Relaxed structures from a DFT study of Ti on Ga's site at the threading screw (c-type) dislocation in GaN (P63mc)

They can include metastable forms and reference structures, such as a clean host or a free molecule. Learned potentials proposed many of the starting structures, and made any amorphous part.

The defect in the dipole's cell (Ga335N336Ti, net moment 0.9 μB), relaxed in r2SCAN:
672
Lattice="17.5781 -19.2567 2.5678 20.6375 19.2567 -2.5087 0 0 10.3674" pbc="T T T"
N 15.385 13.297 -1.389
N 16.967 10.534 -1.339
N 23.314 10.562 -1.302
N 24.896 13.328 -1.292
N 20.14 10.552 -1.242
N 18.548 13.312 -1.187
N 21.723 13.323 -1.16
N 23.293 16.093 -0.991
Ga 13.749 8.695 -0.919
Ga 26.522 8.728 -0.886
N 20.118 16.083 -0.946
Ga 15.348 11.443 -0.798
Ga 15.343 5.947 -0.659
Ga 24.922 5.986 -0.673
Ga 16.942 8.699 -0.683
Ga 23.33 8.726 -0.665
Ga 24.927 11.476 -0.731
Ga 20.136 8.715 -0.596
Ga 18.539 11.456 -0.617
Ga 21.734 11.469 -0.596
Ga 16.942 14.205 -0.566
Ga 18.541 5.962 -0.508
Ga 21.732 5.978 -0.509
Ga 20.133 14.211 -0.457
Ga 23.324 14.221 -0.509
N 4.25 3.241 -0.253
Ga 16.952 3.212 -0.327
Ga 20.141 3.225 -0.275
Ga 23.322 3.244 -0.339
Ga 18.528 16.959 -0.234
Ga 21.709 16.965 -0.224
Ga 12.197 0.461 0.019
Ga 15.384 0.466 -0.008
Ga 18.566 0.47 0.006
Ga 21.735 0.484 0.017
Ga 24.874 0.518 -0.003
N 32.814 3.215 0.005
N 7.495 3.23 0.055
N 9.263 0.388 0.232
Ga 2.635 2.289 0.231
Ga 23.379 -2.262 0.384
Ga 5.829 2.286 0.351
Ga 34.463 2.271 0.388
N 28.248 -3.168 0.471
Ga 13.825 -2.284 0.48
N 9.052 5.951 0.498
N 31.228 5.965 0.479
Ga 26.554 -2.232 0.619
Ga 31.254 2.271 0.669
N 29.573 3.214 0.657
N 10.619 8.704 0.691
N 29.655 8.731 0.737
Ga 24.976 -5.017 0.781
N 8.947 -3.146 0.775
N 10.739 3.215 0.803
N 7.43 -5.926 0.918
Ga 12.243 -5.023 0.907
Ga 10.634 -2.244 0.936
Ga 9.051 2.384 0.868
Ga 7.394 5.031 0.869
Ga 32.873 5.024 0.853
N 28.061 5.967 0.935
N 12.221 5.945 0.968
N 13.792 8.698 1.037
Ga 10.65 -7.77 1.141
Ga 26.565 -7.784 1.076
N 31.412 -3.153 1.139
Ga 8.984 7.777 1.146
N 26.484 8.732 1.07
Ga 28.144 -5 1.181
N 15.39 11.44 1.154
N 24.899 11.497 1.224
N 5.814 -3.164 1.315
N 26.492 3.174 1.349
Ga 29.709 5.027 1.321
N 15.371 5.92 1.297
N 24.902 5.955 1.282
N 16.964 8.687 1.271
N 23.313 8.721 1.289
N 18.553 11.463 1.336
Ga 29.737 -7.795 1.442
Ga 9.063 -4.985 1.362
N 13.8 3.137 1.436
Ga 10.582 5.023 1.387
N 18.551 5.933 1.447
N 21.729 5.948 1.445
N 20.138 8.706 1.357
N 21.726 11.48 1.357
N 16.977 14.223 1.386
N 23.309 14.253 1.446
Ga 7.478 -7.771 1.498
N 34.523 -3.171 1.522
Ga 29.719 -2.181 1.526
Ga 12.162 7.784 1.533
Ga 28.114 7.805 1.548
N 20.138 14.236 1.495
N 16.972 3.165 1.63
N 23.33 3.183 1.618
Ga 13.754 10.532 1.644
Ga 31.333 -5.055 1.686
N 7.163 -0.371 1.661
N 28.241 0.365 1.725
N 20.152 3.179 1.68
Ga 26.523 10.566 1.717
N 18.549 16.992 1.718
N 21.714 17.002 1.731
Ga 5.878 -5.031 1.784
N 4.165 -0.39 1.805
Ga 26.529 5.057 1.822
Ga 15.346 7.78 1.838
Ga 15.372 13.252 1.838
Ga 7.398 -2.253 1.887
N 1.024 -0.409 1.854
N 32.88 -0.373 1.879
N 36.069 -0.411 1.926
N 15.413 0.394 1.947
Ga 28.127 2.304 1.854
Ga 13.751 5.026 1.866
Ga 24.931 7.81 1.85
Ga 16.952 10.523 1.893
Ga 23.335 10.559 1.927
Ga 24.93 13.318 1.936
N 12.251 0.289 1.975
N 18.588 0.418 1.961
N 21.773 0.425 1.974
N 24.975 0.415 1.961
Ga 18.545 7.789 1.997
Ga 21.739 7.804 2.002
Ga 20.142 10.544 1.988
Ga 18.548 13.283 2.042
N 29.527 -0.275 2.061
Ga 12.23 2.218 2.052
Ga 16.949 5.04 2.097
Ga 23.337 5.06 2.087
Ga 21.737 13.3 2.069
N 18.612 -16.022 2.25
Ga 4.251 -2.279 2.187
Ga 32.932 -2.279 2.181
N 2.621 2.352 2.187
Ga 20.145 5.051 2.164
Ga 23.325 16.057 2.237
N 15.401 -16.029 2.306
N 17.016 -2.337 2.277
N 20.208 -2.326 2.262
N 23.412 -2.321 2.343
Ga 8.806 0.344 2.307
Ga 15.38 2.287 2.316
Ga 24.937 2.317 2.289
N 34.449 2.346 2.347
N 5.806 2.38 2.3
Ga 20.133 16.04 2.283
N 13.837 -2.362 2.432
Ga 18.562 2.3 2.397
Ga 21.749 2.31 2.398
N 17.003 -13.289 2.502
N 20.213 -13.284 2.508
N 18.613 -5.071 2.483
N 21.812 -5.062 2.532
N 18.609 -10.548 2.604
N 17.011 -7.813 2.628
N 20.213 -7.806 2.614
N 15.419 -5.081 2.583
N 26.646 -2.337 2.595
Ga 2.604 0.463 2.589
Ga 5.718 0.474 2.583
N 31.237 2.429 2.649
N 13.791 -13.29 2.654
N 23.426 -13.288 2.688
N 15.404 -10.552 2.683
N 21.816 -10.545 2.681
N 25.009 -5.049 2.736
Ga 17.004 -0.454 2.699
Ga 20.181 -0.445 2.704
Ga 23.368 -0.43 2.733
Ga 34.492 0.451 2.696
Ga 37.661 0.456 2.669
Ga 31.367 0.554 2.696
Ga 17.019 -16.972 2.803
N 13.812 -7.816 2.794
N 23.414 -7.8 2.752
Ga 13.845 -0.46 2.752
Ga 26.573 -0.421 2.757
N 8.965 2.271 2.824
N 7.423 5.061 2.822
N 32.849 5.082 2.808
N 12.199 -10.538 2.91
N 25.016 -10.55 2.912
N 12.232 -5.091 2.859
N 10.679 -2.422 2.896
N 26.601 -7.798 3.032
Ga 18.614 -3.201 2.977
Ga 21.8 -3.189 3.014
Ga 4.204 3.213 2.974
Ga 15.419 -14.225 3.126
Ga 18.608 -14.22 3.058
Ga 21.794 -14.22 3.144
N 10.609 -7.772 3.098
N 28.198 -5.063 3.138
Ga 15.443 -3.211 3.065
Ga 10.717 -0.535 3.105
N 9.031 7.767 3.104
Ga 17.016 -11.47 3.236
Ga 20.202 -11.465 3.237
Ga 17.027 -5.961 3.202
Ga 20.207 -5.952 3.18
Ga 24.997 -3.166 3.187
Ga 32.88 3.206 3.232
Ga 15.43 -8.72 3.34
Ga 18.613 -8.712 3.254
Ga 21.796 -8.707 3.32
Ga 23.388 -5.942 3.308
N 9.01 -4.992 3.322
Ga 7.378 3.179 3.268
N 10.627 4.972 3.349
N 29.63 5.037 3.281
Ga 13.828 -11.469 3.387
Ga 23.384 -11.468 3.399
N 29.784 -7.799 3.397
Ga 13.853 -5.975 3.382
Ga 12.302 -3.241 3.363
Ga 24.972 -8.713 3.534
N 7.433 -7.754 3.455
N 29.927 -2.493 3.456
N 12.204 7.753 3.492
N 28.067 7.797 3.504
Ga 12.239 -8.705 3.57
Ga 26.552 -5.953 3.6
N 31.413 -5.089 3.627
N 13.789 10.529 3.6
Ga 10.65 -11.467 3.683
Ga 10.655 -5.934 3.725
N 5.844 -4.98 3.742
Ga 28.181 -3.234 3.696
Ga 8.979 5.924 3.723
Ga 31.289 5.947 3.705
N 26.487 10.565 3.672
N 7.429 -2.171 3.846
N 27.957 2.244 3.811
N 13.796 4.986 3.824
N 26.462 5.039 3.777
N 15.376 7.764 3.794
N 24.896 7.802 3.805
N 16.964 10.536 3.846
N 15.373 13.302 3.794
Ga 9.063 -8.695 3.902
Ga 28.146 -8.717 3.864
Ga 29.626 3.217 3.893
Ga 10.57 8.695 3.918
N 20.139 10.552 3.942
N 23.313 10.562 3.881
N 24.895 13.329 3.892
Ga 29.74 -5.972 4.024
Ga 9.079 -3.166 3.979
N 12.242 2.177 3.997
Ga 10.565 3.137 3.996
N 23.305 5.039 4.04
N 18.553 7.78 3.95
N 21.725 7.795 3.955
Ga 29.702 8.72 3.964
N 18.545 13.312 3.997
N 21.722 13.323 4.024
Ga 7.478 -5.931 4.146
N 32.989 -2.273 4.118
N 4.255 -2.232 4.143
Ga 29.726 -0.708 4.121
N 16.967 5.012 4.051
N 20.139 5.027 4.117
N 24.872 2.282 4.24
Ga 12.153 5.929 4.196
Ga 28.105 5.976 4.164
N 20.116 16.082 4.239
N 23.292 16.093 4.193
N 15.383 2.247 4.27
Ga 13.748 8.695 4.264
Ga 26.521 8.729 4.298
Ga 31.386 -3.306 4.385
N 18.558 2.265 4.351
N 21.726 2.276 4.352
Ga 15.344 11.448 4.381
Ga 5.897 -3.176 4.539
N 2.645 0.502 4.541
N 5.849 0.536 4.515
Ga 15.343 5.947 4.524
Ga 24.922 5.986 4.511
Ga 16.941 8.7 4.5
Ga 23.33 8.726 4.519
Ga 24.926 11.476 4.452
N 31.307 0.395 4.644
N 34.497 0.483 4.648
N 37.674 0.492 4.623
Ga 26.504 3.253 4.577
Ga 20.136 8.716 4.587
Ga 18.538 11.456 4.566
Ga 21.733 11.469 4.588
Ga 16.937 14.203 4.612
N 13.777 -0.509 4.708
N 16.977 -0.491 4.654
N 20.158 -0.482 4.657
N 23.314 -0.478 4.686
N 26.402 -0.477 4.718
Ga 13.742 3.198 4.659
Ga 18.54 5.962 4.675
Ga 21.732 5.978 4.674
Ga 20.13 14.211 4.725
Ga 23.324 14.221 4.675
N 17.009 -16.916 4.759
Ga 34.532 -3.235 4.75
Ga 23.322 3.245 4.845
N 18.6 -3.227 4.932
Ga 7.507 -0.404 4.9
Ga 28.01 0.509 4.937
N 4.25 3.242 4.931
Ga 16.952 3.212 4.857
Ga 20.141 3.225 4.908
Ga 18.522 16.957 4.944
N 18.606 -14.174 5.013
N 15.393 -3.233 5.022
N 21.805 -3.222 4.971
Ga 4.259 -0.449 5.039
Ga 21.707 16.965 4.959
N 15.407 -14.179 5.081
N 21.803 -14.165 5.098
N 20.213 -5.963 5.135
N 25.015 -3.216 5.148
Ga 1.06 -0.46 5.083
Ga 32.897 -0.498 5.083
N 10.464 -0.406 5.086
N 17.007 -11.441 5.189
N 20.21 -11.437 5.191
N 18.611 -8.703 5.208
N 17.006 -5.967 5.156
Ga 36.09 -0.473 5.151
Ga 12.197 0.461 5.203
Ga 15.384 0.466 5.175
Ga 18.566 0.47 5.189
Ga 21.735 0.484 5.2
Ga 24.876 0.519 5.18
N 7.495 3.231 5.239
N 32.816 3.214 5.191
N 13.805 -11.441 5.342
N 15.405 -8.704 5.294
N 21.816 -8.703 5.274
N 13.796 -5.963 5.339
N 23.419 -5.962 5.265
N 12.167 -3.206 5.326
N 23.412 -11.448 5.353
N 9.263 0.388 5.416
Ga 2.635 2.289 5.415
Ga 15.422 -16.056 5.534
Ga 18.605 -16.048 5.478
N 12.199 -8.701 5.526
N 25.016 -8.717 5.491
Ga 17.006 -2.284 5.506
Ga 20.193 -2.278 5.489
Ga 5.829 2.287 5.535
N 10.607 -11.462 5.64
N 26.617 -5.957 5.559
Ga 23.378 -2.262 5.567
Ga 34.463 2.266 5.571
Ga 17.014 -13.3 5.731
Ga 20.196 -13.294 5.737
N 10.591 -5.935 5.685
Ga 18.61 -5.035 5.713
N 28.239 -3.172 5.658
Ga 13.825 -2.284 5.664
N 9.052 5.951 5.682
N 31.229 5.964 5.663
Ga 18.608 -10.543 5.834
N 28.196 -8.729 5.822
Ga 20.204 -7.787 5.844
Ga 15.426 -5.038 5.813
Ga 21.796 -5.028 5.761
Ga 26.552 -2.233 5.794
Ga 31.257 2.254 5.838
N 29.578 3.209 5.84
Ga 13.834 -13.298 5.882
Ga 23.378 -13.302 5.914
Ga 15.424 -10.546 5.913
Ga 21.793 -10.542 5.91
N 9.02 -8.699 5.858
Ga 17.018 -7.791 5.859
N 10.62 8.704 5.875
N 29.656 8.73 5.921
Ga 13.832 -7.791 6.024
Ga 23.389 -7.786 5.981
N 29.783 -5.958 5.983
Ga 24.975 -5.017 5.964
N 8.947 -3.146 5.958
N 10.739 3.215 5.987
Ga 32.873 5.021 6.037
Ga 24.978 -10.554 6.14
Ga 12.238 -10.544 6.138
N 7.429 -5.925 6.102
Ga 12.243 -5.023 6.09
Ga 10.634 -2.244 6.12
Ga 9.051 2.384 6.052
Ga 7.394 5.031 6.053
N 28.063 5.964 6.119
N 12.222 5.945 6.152
N 13.792 8.699 6.22
Ga 10.65 -7.77 6.324
Ga 26.564 -7.786 6.259
N 31.352 -3.171 6.327
Ga 8.984 7.777 6.33
N 26.485 8.731 6.254
N 15.388 11.445 6.336
Ga 28.14 -5.004 6.359
N 24.899 11.496 6.407
Ga 9.063 -4.985 6.545
N 5.813 -3.164 6.498
N 26.497 3.169 6.534
Ga 29.711 5.022 6.503
N 15.371 5.921 6.481
N 24.904 5.953 6.466
N 16.963 8.688 6.454
N 20.138 8.706 6.541
N 23.314 8.72 6.472
N 18.553 11.463 6.52
N 21.725 11.48 6.541
Ga 29.733 -7.799 6.622
N 13.8 3.137 6.62
Ga 10.582 5.023 6.571
N 18.551 5.933 6.63
N 21.73 5.947 6.629
N 16.98 14.223 6.568
N 23.309 14.253 6.629
Ga 7.478 -7.77 6.682
N 34.518 -3.176 6.71
Ga 29.702 -2.195 6.678
Ga 12.162 7.784 6.717
Ga 28.115 7.803 6.731
N 20.139 14.236 6.679
Ga 31.313 -5.048 6.839
N 7.163 -0.371 6.845
N 16.972 3.166 6.814
N 23.331 3.182 6.802
Ga 13.754 10.532 6.829
N 28.248 0.35 6.919
N 20.152 3.179 6.864
Ga 26.523 10.565 6.9
N 18.547 16.994 6.899
N 21.713 17.002 6.914
Ga 5.877 -5.031 6.968
N 1.024 -0.41 7.038
N 4.165 -0.39 6.989
Ga 28.133 2.296 7.036
Ga 13.751 5.026 7.05
Ga 26.531 5.054 7.005
Ga 15.346 7.78 7.022
Ga 24.931 7.809 7.034
Ga 15.387 13.244 7.031
Ga 7.397 -2.253 7.071
N 32.884 -0.394 7.059
N 36.07 -0.414 7.109
N 15.413 0.394 7.131
N 18.588 0.418 7.145
N 24.976 0.412 7.144
Ga 16.953 10.523 7.076
Ga 23.336 10.558 7.111
Ga 24.931 13.318 7.12
N 29.535 -0.299 7.245
N 12.251 0.289 7.159
N 21.774 0.425 7.158
Ga 12.23 2.218 7.236
Ga 18.545 7.789 7.181
Ga 21.739 7.804 7.186
Ga 20.143 10.544 7.172
Ga 18.552 13.281 7.227
Ga 32.896 -2.306 7.301
Ga 16.949 5.04 7.281
Ga 20.145 5.051 7.347
Ga 23.338 5.06 7.271
Ga 21.738 13.3 7.253
N 18.613 -16.022 7.434
Ga 4.251 -2.279 7.371
N 20.208 -2.326 7.445
N 2.621 2.352 7.371
Ga 23.325 16.057 7.42
N 15.401 -16.028 7.491
N 17.016 -2.337 7.461
N 23.411 -2.321 7.526
Ga 8.806 0.344 7.491
Ga 15.38 2.287 7.5
Ga 24.939 2.316 7.472
N 34.448 2.338 7.531
N 5.806 2.381 7.484
Ga 20.134 16.04 7.466
N 13.837 -2.362 7.616
Ga 18.562 2.3 7.581
Ga 21.75 2.31 7.582
N 17.003 -13.288 7.686
N 20.213 -13.283 7.692
N 18.613 -5.071 7.667
N 21.811 -5.062 7.716
N 13.791 -13.291 7.839
N 18.609 -10.548 7.788
N 17.011 -7.813 7.812
N 20.213 -7.806 7.798
N 15.419 -5.081 7.766
N 26.642 -2.339 7.778
Ga 2.604 0.463 7.772
Ga 5.718 0.474 7.766
N 31.24 2.41 7.823
N 23.426 -13.288 7.872
N 15.403 -10.552 7.867
N 21.816 -10.545 7.865
N 23.414 -7.8 7.936
N 25.008 -5.049 7.92
Ga 13.845 -0.46 7.935
Ga 17.004 -0.454 7.883
Ga 20.181 -0.445 7.887
Ga 23.368 -0.43 7.917
Ga 26.573 -0.423 7.941
Ga 34.488 0.44 7.873
Ga 31.374 0.535 7.868
Ga 37.66 0.454 7.852
Ga 17.019 -16.972 7.986
N 13.812 -7.816 7.978
N 12.232 -5.091 8.043
N 8.965 2.271 8.008
N 7.423 5.061 8.006
N 32.848 5.076 7.992
N 25.016 -10.55 8.096
N 12.199 -10.538 8.094
N 10.679 -2.422 8.08
Ga 18.608 -14.22 8.242
N 26.602 -7.798 8.215
Ga 15.443 -3.211 8.249
Ga 18.614 -3.201 8.161
Ga 21.799 -3.189 8.198
Ga 4.204 3.213 8.157
Ga 15.419 -14.225 8.309
Ga 21.794 -14.22 8.328
N 10.609 -7.772 8.282
N 28.197 -5.06 8.319
Ga 10.717 -0.535 8.289
N 9.032 7.769 8.287
Ga 17.016 -11.471 8.42
Ga 20.202 -11.465 8.421
Ga 18.613 -8.712 8.438
Ga 17.027 -5.961 8.386
Ga 20.207 -5.952 8.364
Ga 24.99 -3.167 8.372
Ga 32.877 3.197 8.411
Ga 15.43 -8.72 8.524
Ga 21.796 -8.707 8.504
Ga 23.387 -5.943 8.492
N 9.01 -4.992 8.506
Ga 12.302 -3.241 8.546
Ga 7.378 3.18 8.452
N 10.627 4.972 8.532
N 29.632 5.031 8.464
Ga 13.828 -11.47 8.571
Ga 23.384 -11.468 8.583
N 7.433 -7.755 8.639
N 29.784 -7.799 8.581
Ga 13.852 -5.975 8.566
Ga 24.972 -8.713 8.718
N 29.923 -2.51 8.659
N 12.204 7.754 8.675
N 28.067 7.796 8.688
Ga 12.239 -8.705 8.753
Ga 26.548 -5.955 8.784
N 31.413 -5.079 8.814
N 13.791 10.53 8.784
Ga 10.65 -11.468 8.867
Ga 10.655 -5.934 8.909
N 5.845 -4.98 8.926
Ga 28.146 -3.232 8.876
Ga 8.979 5.925 8.906
Ga 31.289 5.944 8.888
N 26.488 10.564 8.856
Ga 28.144 -8.718 9.049
N 7.429 -2.171 9.03
N 27.956 2.242 8.994
N 13.796 4.986 9.007
N 26.463 5.038 8.96
N 15.377 7.764 8.977
N 24.896 7.801 8.988
Ga 9.063 -8.695 9.085
Ga 29.629 3.211 9.077
N 18.553 7.779 9.134
N 21.725 7.795 9.139
Ga 10.572 8.697 9.103
Ga 29.703 8.719 9.148
Ga 29.725 -5.981 9.208
Ga 9.079 -3.166 9.163
N 12.242 2.177 9.18
Ga 10.565 3.137 9.18
N 16.967 5.012 9.235
N 23.305 5.039 9.224
Ga 7.479 -5.931 9.329
N 32.974 -2.289 9.287
N 4.255 -2.232 9.326
Ga 29.726 -0.699 9.317
N 20.14 5.027 9.3
Ga 28.106 5.973 9.347
N 24.872 2.281 9.423
Ga 12.153 5.93 9.38
N 15.383 2.247 9.454
N 18.558 2.265 9.535
N 21.726 2.275 9.535
Ti 31.382 -3.292 9.577
Ga 5.897 -3.176 9.723
N 2.645 0.502 9.725
N 5.849 0.536 9.699
N 16.977 -0.491 9.838
N 20.158 -0.482 9.841
N 31.305 0.388 9.82
N 34.498 0.481 9.828
N 37.673 0.491 9.806
Ga 13.742 3.198 9.843
Ga 26.503 3.253 9.76
N 17.008 -16.918 9.943
Ga 34.547 -3.242 9.939
N 13.777 -0.509 9.891
N 23.313 -0.478 9.869
N 26.397 -0.48 9.9
N 18.6 -3.227 10.116
Ga 7.507 -0.404 10.084
Ga 27.999 0.514 10.117
N 18.606 -14.174 10.196
N 15.393 -3.233 10.206
N 21.806 -3.222 10.154
Ga 4.259 -0.449 10.222
N 15.406 -14.181 10.265
N 21.803 -14.165 10.282
N 17.006 -5.967 10.34
N 20.213 -5.963 10.318
N 25.017 -3.216 10.332
Ga 1.06 -0.46 10.267
Ga 32.899 -0.471 10.288
Ga 36.091 -0.472 10.337
N 10.464 -0.406 10.27
N 17.007 -11.442 10.373
N 20.21 -11.437 10.374
N 18.611 -8.703 10.391
N 23.421 -5.962 10.448
N 13.805 -11.443 10.526
N 23.412 -11.447 10.537
N 15.405 -8.705 10.478
N 21.816 -8.703 10.458
N 13.796 -5.963 10.522
N 12.167 -3.206 10.51
Ga 15.42 -16.059 10.716
Ga 18.605 -16.049 10.662
N 12.199 -8.702 10.71
N 25.017 -8.716 10.674
N 26.621 -5.956 10.743
Ga 17.007 -2.284 10.69
Ga 20.193 -2.278 10.673
N 10.607 -11.465 10.824
Ga 17.013 -13.302 10.914
Ga 20.195 -13.295 10.921
N 10.591 -5.935 10.868
Ga 18.61 -5.035 10.897
Ga 21.796 -5.028 10.945
Ga 18.608 -10.544 11.018
N 9.02 -8.7 11.042
N 28.198 -8.725 11.006
Ga 17.018 -7.791 11.043
Ga 20.204 -7.787 11.028
Ga 15.426 -5.039 10.997
Ga 13.832 -13.301 11.065
Ga 23.378 -13.301 11.098
Ga 15.424 -10.547 11.097
Ga 21.793 -10.542 11.094
Ga 13.832 -7.791 11.208
Ga 23.389 -7.786 11.165
N 29.794 -5.949 11.165
Ga 24.978 -10.554 11.324
Ga 12.238 -10.545 11.321
